Relaxed surfaces of Cu2ZnSiSe2S2 (C2)

Miller indices refer to the conventional cell with roughly a = 11.9 Å, b = 5.5 Å, c = 5.5 Å, beta = 116.8°. A slab's termination, or an adsorbate's site, needn't be the most stable one. Unless it was free, the lattice is the bulk crystal's, which may come from another functional.

A (100) slab with CO added as an adsorbate (1 C, 4 Cu, 1 O, 4 S, 4 Se, 2 Si and 2 Zn atoms), relaxed in RPBE with the first 11 atoms held:
18
Lattice="5.482 0 0 0 5.4947 0 0 0 25.1636" pbc="T T F"
Cu 0.04 2.736 6.879
Se 4.085 4.466 7.087
S 1.43 1.153 7.255
Zn 2.714 2.829 8.522
Si 0.067 0.072 8.582
S 1.256 4.264 9.898
Se 4.207 1.375 9.99
Cu 2.709 5.408 11.294
Cu 5.45 3.014 11.37
Se 1.466 1.553 12.673
S 3.997 4.159 12.766
Zn 5.441 0.095 14.105
Si 2.812 2.858 14.072
S 4.074 1.654 15.365
Se 1.415 4.05 15.542
Cu 2.511 0.457 16.526
C 2.029 0.939 18.237
O 1.737 1.222 19.312

A (100) slab (4 Cu, 4 S, 4 Se, 2 Si and 2 Zn atoms), relaxed in RPBE with the first 11 atoms held:
16
Lattice="5.482 0 0 0 5.4947 0 0 0 25.1636" pbc="T T F"
Cu 0.04 2.736 6.879
Se 4.085 4.466 7.087
S 1.43 1.153 7.255
Zn 2.714 2.829 8.522
Si 0.067 0.072 8.582
S 1.256 4.264 9.898
Se 4.207 1.375 9.99
Cu 2.709 5.408 11.294
Cu 5.45 3.014 11.37
Se 1.466 1.553 12.673
S 3.997 4.159 12.766
Zn 5.455 0.104 14.144
Si 2.808 2.857 14.08
S 4.168 1.776 15.41
Se 1.344 3.96 15.576
Cu 2.778 0.196 15.793
